Relaxed structures: Cmcm TiSi2(010) on Pm-3n Nb3Te(110)

6 cells of TiSi2(010) on 2 of Nb3Te(110), with [001] along [1-10]; the film is strained by +4.2% and −0.6% in the plane and −0.6% along its normal. The learned potential PET-MAD placed the film on the substrate, for up to three pairs of terminations. DFT then relaxed up to 6 Å on each side of the interface, with the rest of the substrate held and the rest of the film rigid, and the same atoms of each slab alone.

The interface (48 Nb, 48 Si, 16 Te and 24 Ti atoms), relaxed in r2SCAN+rVV10:
136
Lattice="0 7.4296 0 -10.5071 0 0 0 0 40.32" pbc="T T F"
Te -10.506 0.013 6.906
Te -5.252 0.013 6.906
Te -7.885 3.704 6.91
Te -2.631 3.704 6.91
Nb -5.258 4.557 7.881
Nb -0.004 4.557 7.881
Nb -7.877 6.591 7.881
Nb -2.624 6.591 7.881
Nb -9.193 1.859 8.825
Nb -6.564 1.857 8.823
Nb -3.939 1.859 8.825
Nb -1.311 1.857 8.823
Nb -7.879 4.691 9.664
Nb -2.626 4.691 9.664
Nb -5.254 6.457 9.66
Nb -0.001 6.457 9.66
Te -7.88 0.001 10.627
Te -2.627 0.001 10.627
Te -5.253 3.717 10.627
Te 0.001 3.717 10.627
Nb -5.254 0.93 11.526
Nb 0 0.93 11.526
Nb -7.88 2.784 11.525
Nb -2.626 2.784 11.525
Nb -9.194 5.572 12.465
Nb -6.567 5.572 12.465
Nb -3.94 5.572 12.465
Nb -1.313 5.572 12.465
Nb -7.88 0.929 13.394
Nb -2.627 0.929 13.394
Nb -5.253 2.786 13.394
Nb 0 2.786 13.394
Te -5.253 0 14.323
Te 0 0 14.323
Te -7.88 3.715 14.323
Te -2.627 3.715 14.323
Nb -5.253 4.644 15.252
Nb 0 4.644 15.252
Nb -7.88 6.501 15.252
Nb -2.627 6.501 15.252
Nb -6.577 1.836 16.169
Nb -3.932 1.836 16.17
Nb -9.202 1.861 16.171
Nb -1.306 1.861 16.171
Nb -7.906 4.635 17.128
Nb -2.603 4.634 17.128
Nb -5.255 6.477 17.125
Nb -0.001 6.505 17.146
Te -5.255 3.688 17.953
Te -7.904 7.412 18.039
Te -2.605 7.412 18.038
Te -0.001 3.745 18.084
Nb -5.254 0.903 18.952
Nb -0.002 0.98 19.004
Nb -7.886 2.727 18.951
Nb -2.625 2.727 18.951
Nb -6.552 5.538 19.833
Nb -3.96 5.537 19.829
Nb -9.185 5.603 20.002
Nb -1.327 5.603 20.001
Nb -5.256 2.876 20.686
Nb -7.8 0.76 20.937
Nb -2.712 0.761 20.936
Nb -0.004 3.01 20.968
Si -7.868 3.681 21.432
Si -2.646 3.682 21.43
Si -5.254 7.369 21.444
Si -0.004 0.136 21.497
Si -5.258 4.969 22.181
Si 0 5.288 22.32
Si -7.682 5.942 22.274
Si -2.838 5.942 22.271
Si -6.514 2.096 22.7
Si -4.001 2.097 22.701
Si -9.186 1.847 22.83
Si -1.327 1.846 22.828
Ti -7.039 4.084 24.234
Ti -3.493 4.09 24.23
Ti -7.109 0.205 24.265
Ti -3.427 0.2 24.261
Ti -0.011 3.769 24.335
Ti -0.011 0.219 24.44
Si -8.843 5.771 24.761
Si -1.689 5.772 24.766
Si -5.268 5.868 24.823
Si -5.264 2.115 24.864
Si -8.729 2.089 25.092
Si -1.806 2.089 25.087
Si -5.266 0.259 26.398
Si -8.766 4.008 26.446
Si -5.266 3.987 26.369
Si -1.767 4.006 26.446
Si -8.767 0.19 26.455
Si -1.766 0.191 26.455
Ti -7.018 2.109 27.041
Ti -3.515 2.109 27.041
Ti -0.013 2.109 27.041
Ti -7.018 5.824 27.041
Ti -3.515 5.824 27.041
Ti -0.013 5.824 27.041
Si -7.018 0.252 29.006
Si -3.515 0.252 29.006
Si -0.013 0.252 29.006
Si -8.769 2.109 29.037
Si -5.267 2.109 29.037
Si -1.764 2.109 29.037
Si -7.018 3.966 29.006
Si -3.515 3.966 29.006
Si -0.013 3.966 29.006
Si -8.769 5.824 29.037
Si -5.267 5.824 29.037
Si -1.764 5.824 29.037
Ti -8.768 0.248 30.979
Ti -5.266 0.248 30.979
Ti -1.763 0.248 30.979
Ti -8.768 3.962 30.979
Ti -5.266 3.962 30.979
Ti -1.763 3.962 30.979
Si -7.018 2.107 31.602
Si -3.516 2.107 31.602
Si -0.014 2.107 31.602
Si -7.018 5.822 31.602
Si -3.516 5.822 31.602
Si -0.014 5.822 31.602
Si -7.019 0.251 33.311
Si -3.517 0.251 33.311
Si -0.015 0.251 33.311
Si -7.019 3.966 33.311
Si -3.517 3.966 33.311
Si -0.015 3.966 33.311
Ti -8.771 2.108 33.507
Ti -5.269 2.108 33.507
Ti -1.766 2.108 33.507
Ti -8.771 5.823 33.507
Ti -5.269 5.823 33.507
Ti -1.766 5.823 33.507

The strained slab of Cmcm TiSi2(010) alone (48 Si and 24 Ti atoms), relaxed in r2SCAN+rVV10:
72
Lattice="0 7.4296 0 -10.5071 0 0 0 0 25.6" pbc="T T F"
Si -8.772 0.202 7.108
Si -5.269 0.202 7.107
Si -1.766 0.202 7.108
Si -8.771 3.917 7.108
Si -5.27 3.917 7.108
Si -1.767 3.917 7.107
Si -7.022 2.061 7.155
Si -3.518 2.06 7.154
Si -0.015 2.06 7.154
Si -7.021 5.775 7.154
Si -3.517 5.775 7.154
Si -0.015 5.776 7.154
Ti -7.021 0.203 9.207
Ti -3.518 0.203 9.207
Ti -0.016 0.203 9.208
Ti -7.021 3.917 9.208
Ti -3.518 3.917 9.208
Ti -0.016 3.917 9.207
Si -8.772 2.06 9.693
Si -5.269 2.06 9.692
Si -1.767 2.06 9.692
Si -8.772 5.775 9.692
Si -5.269 5.775 9.692
Si -1.767 5.775 9.692
Si -8.771 0.203 11.297
Si -5.269 0.203 11.297
Si -1.767 0.203 11.297
Si -8.772 3.917 11.297
Si -5.269 3.917 11.297
Si -1.767 3.917 11.297
Ti -7.021 2.06 11.924
Ti -3.518 2.06 11.924
Ti -0.016 2.06 11.924
Ti -7.021 5.775 11.924
Ti -3.518 5.775 11.924
Ti -0.016 5.775 11.924
Si -7.021 0.203 13.889
Si -3.518 0.203 13.889
Si -0.016 0.203 13.889
Si -8.772 2.06 13.919
Si -5.27 2.06 13.919
Si -1.767 2.06 13.919
Si -7.021 3.917 13.889
Si -3.518 3.917 13.889
Si -0.016 3.917 13.889
Si -8.772 5.775 13.919
Si -5.27 5.775 13.919
Si -1.767 5.775 13.919
Ti -8.771 0.199 15.861
Ti -5.269 0.199 15.861
Ti -1.766 0.199 15.861
Ti -8.771 3.914 15.861
Ti -5.269 3.914 15.861
Ti -1.766 3.914 15.861
Si -7.021 2.058 16.485
Si -3.519 2.058 16.485
Si -0.017 2.058 16.485
Si -7.021 5.773 16.485
Si -3.519 5.773 16.485
Si -0.017 5.773 16.485
Si -7.022 0.203 18.194
Si -3.52 0.203 18.194
Si -0.018 0.203 18.194
Si -7.022 3.917 18.194
Si -3.52 3.917 18.194
Si -0.018 3.917 18.194
Ti -8.774 2.06 18.39
Ti -5.272 2.06 18.39
Ti -1.77 2.06 18.39
Ti -8.774 5.774 18.39
Ti -5.272 5.774 18.39
Ti -1.77 5.774 18.39

The interface (48 Nb, 48 Si, 16 Te and 24 Ti atoms), relaxed in r2SCAN+rVV10:
136
Lattice="0 7.4296 0 -10.5071 0 0 0 0 40.32" pbc="T T F"
Te -10.506 0.013 6.536
Te -5.252 0.013 6.536
Te -7.885 3.704 6.54
Te -2.631 3.704 6.54
Nb -5.258 4.557 7.511
Nb -0.004 4.557 7.511
Nb -7.877 6.591 7.512
Nb -2.624 6.591 7.512
Nb -9.193 1.859 8.455
Nb -6.564 1.857 8.453
Nb -3.939 1.859 8.455
Nb -1.311 1.857 8.453
Nb -7.879 4.691 9.294
Nb -2.626 4.691 9.294
Nb -5.254 6.457 9.291
Nb -0.001 6.457 9.291
Te -7.88 0.001 10.257
Te -2.627 0.001 10.257
Te -5.253 3.717 10.257
Te 0.001 3.717 10.257
Nb -5.254 0.93 11.156
Nb 0 0.93 11.156
Nb -7.88 2.784 11.155
Nb -2.626 2.784 11.155
Nb -9.194 5.572 12.096
Nb -6.567 5.572 12.096
Nb -3.94 5.572 12.096
Nb -1.313 5.572 12.096
Nb -7.88 0.929 13.024
Nb -2.627 0.929 13.024
Nb -5.253 2.786 13.024
Nb 0 2.786 13.024
Te -5.253 0 13.953
Te 0 0 13.953
Te -7.88 3.715 13.953
Te -2.627 3.715 13.953
Nb -5.253 4.644 14.882
Nb 0 4.644 14.882
Nb -7.88 6.501 14.882
Nb -2.627 6.501 14.882
Nb -1.314 1.843 15.785
Nb -9.192 1.856 15.802
Nb -6.567 1.867 15.785
Nb -3.941 1.857 15.807
Nb -7.896 4.651 16.757
Nb -2.623 4.657 16.76
Nb -10.491 6.487 16.757
Nb -5.259 6.486 16.763
Te -7.861 0.01 17.685
Te -0.019 3.702 17.674
Te -5.279 3.761 17.692
Te -2.606 7.385 17.689
Nb -5.264 0.985 18.547
Nb -2.623 2.724 18.54
Nb -10.506 0.922 18.592
Nb -7.879 2.785 18.595
Nb -9.195 5.57 19.463
Nb -3.941 5.577 19.579
Nb -1.258 5.557 19.74
Nb -6.623 5.59 19.761
Nb -2.616 0.848 20.441
Nb -5.255 2.854 20.437
Nb -7.888 0.877 20.505
Nb -0.03 2.836 20.467
Si -5.117 0.074 20.995
Si -2.765 3.665 20.974
Si -0.09 0.169 21.175
Si -7.8 3.541 21.178
Ti -5.42 4.915 22.335
Si -0.869 4.151 22.417
Ti -2.438 6.186 22.398
Si -6.984 6.945 22.417
Ti -9.229 5.599 22.48
Ti -9.264 1.916 22.81
Ti -5.949 1.891 22.8
Ti -2.09 1.886 22.803
Si -3.994 5.611 24.532
Si -9.264 0.018 24.619
Si -5.783 0.052 24.634
Si -2.25 0.086 24.648
Si -4.01 1.898 24.615
Si -5.752 3.71 24.647
Si -9.251 3.793 24.623
Si -2.217 3.762 24.628
Si -7.474 5.554 24.576
Si -0.528 5.689 24.572
Si -7.572 1.92 24.764
Si -0.447 1.88 24.763
Ti -7.499 0.003 26.62
Ti -4.004 0.019 26.614
Ti -3.998 3.776 26.616
Ti -0.502 3.799 26.622
Ti -0.496 0.024 26.668
Ti -7.504 3.784 26.66
Si -9.254 1.901 27.237
Si -5.751 1.901 27.237
Si -2.249 1.901 27.237
Si -9.254 5.616 27.237
Si -5.751 5.616 27.237
Si -2.249 5.616 27.237
Si -9.254 0.043 28.764
Si -5.751 0.043 28.764
Si -2.249 0.043 28.764
Si -9.254 3.758 28.764
Si -5.751 3.758 28.764
Si -2.249 3.758 28.764
Ti -7.502 1.902 29.346
Ti -4 1.902 29.346
Ti -0.497 1.902 29.346
Ti -7.502 5.617 29.346
Ti -4 5.617 29.346
Ti -0.497 5.617 29.346
Si -7.501 0.048 31.319
Si -3.999 0.048 31.319
Si -0.496 0.048 31.319
Si -7.501 3.763 31.319
Si -3.999 3.763 31.319
Si -0.496 3.763 31.319
Si -9.252 1.905 31.375
Si -5.749 1.905 31.375
Si -2.247 1.905 31.375
Si -9.252 5.62 31.375
Si -5.749 5.62 31.375
Si -2.247 5.62 31.375
Ti -9.253 0.042 33.306
Ti -5.75 0.042 33.306
Ti -2.248 0.042 33.306
Ti -9.253 3.757 33.306
Ti -5.75 3.757 33.306
Ti -2.248 3.757 33.306
Si -7.5 1.898 33.846
Si -3.998 1.898 33.846
Si -0.496 1.898 33.846
Si -7.5 5.613 33.846
Si -3.998 5.613 33.846
Si -0.496 5.613 33.846

The strained slab of Cmcm TiSi2(010) alone (48 Si and 24 Ti atoms), relaxed in r2SCAN+rVV10:
72
Lattice="0 7.4296 0 -10.5071 0 0 0 0 25.6" pbc="T T F"
Si -7.459 0.004 7.045
Si -3.956 0.004 7.045
Si -0.454 0.004 7.045
Si -7.459 3.719 7.045
Si -3.956 3.719 7.045
Si -0.454 3.719 7.045
Ti -9.21 1.861 7.469
Ti -5.708 1.861 7.469
Ti -2.205 1.861 7.469
Ti -9.21 5.576 7.469
Ti -5.708 5.576 7.469
Ti -2.205 5.576 7.469
Si -9.21 0.004 9.425
Si -5.708 0.004 9.425
Si -2.205 0.004 9.425
Si -9.21 3.719 9.425
Si -5.708 3.719 9.425
Si -2.205 3.719 9.425
Si -7.459 1.861 9.452
Si -3.956 1.861 9.452
Si -0.454 1.861 9.452
Si -7.459 5.576 9.452
Si -3.956 5.576 9.452
Si -0.454 5.576 9.452
Ti -7.459 0.004 11.417
Ti -3.957 0.004 11.417
Ti -0.454 0.004 11.417
Ti -7.459 3.719 11.417
Ti -3.957 3.719 11.417
Ti -0.454 3.719 11.417
Si -9.21 1.861 12.04
Si -5.708 1.861 12.04
Si -2.206 1.861 12.04
Si -9.21 5.576 12.04
Si -5.708 5.576 12.04
Si -2.206 5.576 12.04
Si -9.21 0.004 13.566
Si -5.708 0.004 13.566
Si -2.205 0.004 13.566
Si -9.21 3.719 13.566
Si -5.708 3.719 13.566
Si -2.205 3.719 13.566
Ti -7.459 1.862 14.149
Ti -3.957 1.862 14.149
Ti -0.454 1.862 14.149
Ti -7.459 5.577 14.149
Ti -3.957 5.577 14.149
Ti -0.454 5.577 14.149
Si -7.458 0.008 16.122
Si -3.955 0.008 16.122
Si -0.453 0.008 16.122
Si -7.458 3.723 16.122
Si -3.955 3.723 16.122
Si -0.453 3.723 16.122
Si -9.209 1.866 16.177
Si -5.706 1.866 16.177
Si -2.204 1.866 16.177
Si -9.209 5.58 16.177
Si -5.706 5.58 16.177
Si -2.204 5.58 16.177
Ti -9.209 0.003 18.108
Ti -5.707 0.003 18.108
Ti -2.205 0.003 18.108
Ti -9.209 3.717 18.108
Ti -5.707 3.717 18.108
Ti -2.205 3.717 18.108
Si -7.457 1.859 18.649
Si -3.955 1.859 18.649
Si -0.452 1.859 18.649
Si -7.457 5.573 18.649
Si -3.955 5.573 18.649
Si -0.452 5.573 18.649

The interface (48 Nb, 48 Si, 16 Te and 24 Ti atoms), relaxed in r2SCAN+rVV10:
136
Lattice="0 7.4296 0 -10.5071 0 0 0 0 40.32" pbc="T T F"
Te -10.506 0.013 6.599
Te -5.252 0.013 6.599
Te -7.885 3.704 6.603
Te -2.631 3.704 6.603
Nb -5.258 4.557 7.574
Nb -0.004 4.557 7.574
Nb -7.877 6.591 7.574
Nb -2.624 6.591 7.574
Nb -9.193 1.859 8.518
Nb -6.564 1.857 8.516
Nb -3.939 1.859 8.518
Nb -1.311 1.857 8.516
Nb -7.879 4.691 9.357
Nb -2.626 4.691 9.357
Nb -5.254 6.457 9.354
Nb -0.001 6.457 9.354
Te -7.88 0.001 10.32
Te -2.627 0.001 10.32
Te -5.253 3.717 10.32
Te 0.001 3.717 10.32
Nb -5.254 0.93 11.219
Nb 0 0.93 11.219
Nb -7.88 2.784 11.218
Nb -2.626 2.784 11.218
Nb -9.194 5.572 12.158
Nb -6.567 5.572 12.158
Nb -3.94 5.572 12.158
Nb -1.313 5.572 12.158
Nb -7.88 0.929 13.087
Nb -2.627 0.929 13.087
Nb -5.253 2.786 13.087
Nb 0 2.786 13.087
Te -5.253 0 14.016
Te 0 0 14.016
Te -7.88 3.715 14.016
Te -2.627 3.715 14.016
Nb -5.253 4.644 14.944
Nb 0 4.644 14.944
Nb -7.88 6.501 14.944
Nb -2.627 6.501 14.944
Nb -3.94 1.857 15.846
Nb -9.194 1.857 15.866
Nb -6.57 1.859 15.859
Nb -1.31 1.855 15.858
Nb -7.882 4.626 16.832
Nb -2.617 4.652 16.806
Nb -10.504 6.515 16.831
Nb -5.263 6.491 16.807
Te -7.884 0.032 17.7
Te -2.627 0.021 17.715
Te -10.503 3.681 17.701
Te -5.254 3.691 17.715
Nb -5.25 0.973 18.638
Nb -2.631 2.741 18.637
Nb -0.011 0.957 18.815
Nb -7.871 2.755 18.819
Nb -1.361 5.543 19.49
Nb -9.192 5.569 19.468
Nb -6.516 5.598 19.489
Nb -3.938 5.57 19.463
Nb -8.088 0.509 20.536
Nb -10.316 3.188 20.535
Nb -2.652 0.761 20.602
Nb -5.22 2.955 20.602
Si -5.401 0.109 21.107
Si -2.485 3.592 21.109
Ti -7.479 5.397 22.243
Ti -3.95 5.561 22.287
Ti -0.417 5.699 22.253
Ti -0.493 1.66 22.529
Ti -7.393 2.02 22.527
Ti -3.955 1.831 22.713
Si -9.022 0.009 22.912
Si -9.373 3.666 22.914
Si -5.621 3.732 23.081
Si -2.269 7.379 23.079
Si -2.176 5.372 24.242
Si -5.719 5.739 24.242
Si -9.198 5.553 24.372
Si -9.199 1.839 24.52
Si -2.172 1.902 24.546
Si -5.721 1.781 24.551
Ti -7.45 3.73 25.109
Ti -0.442 7.379 25.107
Ti -3.984 3.732 25.167
Ti -0.418 3.708 25.151
Ti -7.474 7.4 25.152
Ti -3.908 7.377 25.167
Si -7.448 1.849 27.086
Si -3.947 1.84 27.089
Si -0.446 1.829 27.086
Si -9.198 3.704 27.132
Si -5.703 3.709 27.134
Si -2.195 3.694 27.128
Si -7.447 5.553 27.069
Si -3.946 5.554 27.064
Si -0.446 5.555 27.069
Si -9.201 7.404 27.131
Si -5.698 7.414 27.128
Si -2.189 7.4 27.134
Ti -9.2 1.839 29.079
Ti -5.698 1.839 29.079
Ti -2.196 1.839 29.079
Ti -9.2 5.554 29.079
Ti -5.698 5.554 29.079
Ti -2.196 5.554 29.079
Si -7.449 3.697 29.693
Si -3.946 3.697 29.693
Si -0.444 3.697 29.693
Si -7.449 7.412 29.693
Si -3.946 7.412 29.693
Si -0.444 7.412 29.693
Si -7.45 1.839 31.255
Si -3.948 1.839 31.255
Si -0.446 1.839 31.255
Si -7.45 5.554 31.255
Si -3.948 5.554 31.255
Si -0.446 5.554 31.255
Ti -9.203 3.696 31.772
Ti -5.701 3.696 31.772
Ti -2.199 3.696 31.772
Ti -9.203 7.411 31.772
Ti -5.701 7.411 31.772
Ti -2.199 7.411 31.772
Si -9.205 1.847 33.764
Si -5.703 1.847 33.764
Si -2.2 1.847 33.764
Si -7.455 3.696 33.791
Si -3.952 3.696 33.791
Si -0.45 3.696 33.791
Si -9.205 5.562 33.764
Si -5.703 5.562 33.764
Si -2.2 5.562 33.764
Si -7.455 7.41 33.791
Si -3.952 7.41 33.791
Si -0.45 7.41 33.791

The strained slab of Cmcm TiSi2(010) alone (48 Si and 24 Ti atoms), relaxed in r2SCAN+rVV10:
72
Lattice="0 7.4296 0 -10.5071 0 0 0 0 25.6" pbc="T T F"
Ti -7.447 1.834 7.172
Ti -3.945 1.834 7.173
Ti -0.442 1.833 7.172
Ti -7.447 5.548 7.173
Ti -3.945 5.548 7.173
Ti -0.442 5.549 7.172
Si -9.198 3.691 7.374
Si -5.696 3.691 7.379
Si -2.193 3.691 7.379
Si -9.198 7.406 7.377
Si -5.696 7.406 7.377
Si -2.194 7.406 7.376
Si -9.198 1.833 9.082
Si -5.696 1.832 9.083
Si -2.193 1.832 9.083
Si -9.198 5.547 9.082
Si -5.696 5.547 9.083
Si -2.193 5.547 9.083
Ti -7.447 3.689 9.73
Ti -3.944 3.689 9.73
Ti -0.442 3.689 9.73
Ti -7.447 7.404 9.73
Ti -3.945 7.404 9.73
Ti -0.442 7.404 9.73
Si -7.447 1.833 11.682
Si -3.945 1.833 11.682
Si -0.442 1.833 11.682
Si -9.198 3.69 11.749
Si -5.696 3.69 11.749
Si -2.193 3.69 11.749
Si -7.447 5.548 11.682
Si -3.945 5.547 11.682
Si -0.442 5.548 11.682
Si -9.198 7.405 11.749
Si -5.696 7.405 11.749
Si -2.193 7.405 11.749
Ti -9.198 1.832 13.672
Ti -5.696 1.832 13.672
Ti -2.193 1.832 13.672
Ti -9.198 5.547 13.672
Ti -5.696 5.547 13.672
Ti -2.193 5.547 13.672
Si -7.447 3.691 14.285
Si -3.944 3.691 14.285
Si -0.442 3.691 14.285
Si -7.447 7.406 14.285
Si -3.944 7.406 14.285
Si -0.442 7.406 14.285
Si -7.448 1.832 15.848
Si -3.946 1.832 15.848
Si -0.444 1.832 15.848
Si -7.448 5.547 15.848
Si -3.946 5.547 15.848
Si -0.444 5.547 15.848
Ti -9.201 3.69 16.365
Ti -5.699 3.69 16.365
Ti -2.196 3.69 16.365
Ti -9.201 7.405 16.365
Ti -5.699 7.405 16.365
Ti -2.196 7.405 16.365
Si -9.203 1.84 18.357
Si -5.7 1.84 18.357
Si -2.198 1.84 18.357
Si -7.453 3.689 18.384
Si -3.95 3.689 18.384
Si -0.448 3.689 18.384
Si -9.203 5.555 18.357
Si -5.7 5.555 18.357
Si -2.198 5.555 18.357
Si -7.453 7.404 18.384
Si -3.95 7.404 18.384
Si -0.448 7.404 18.384
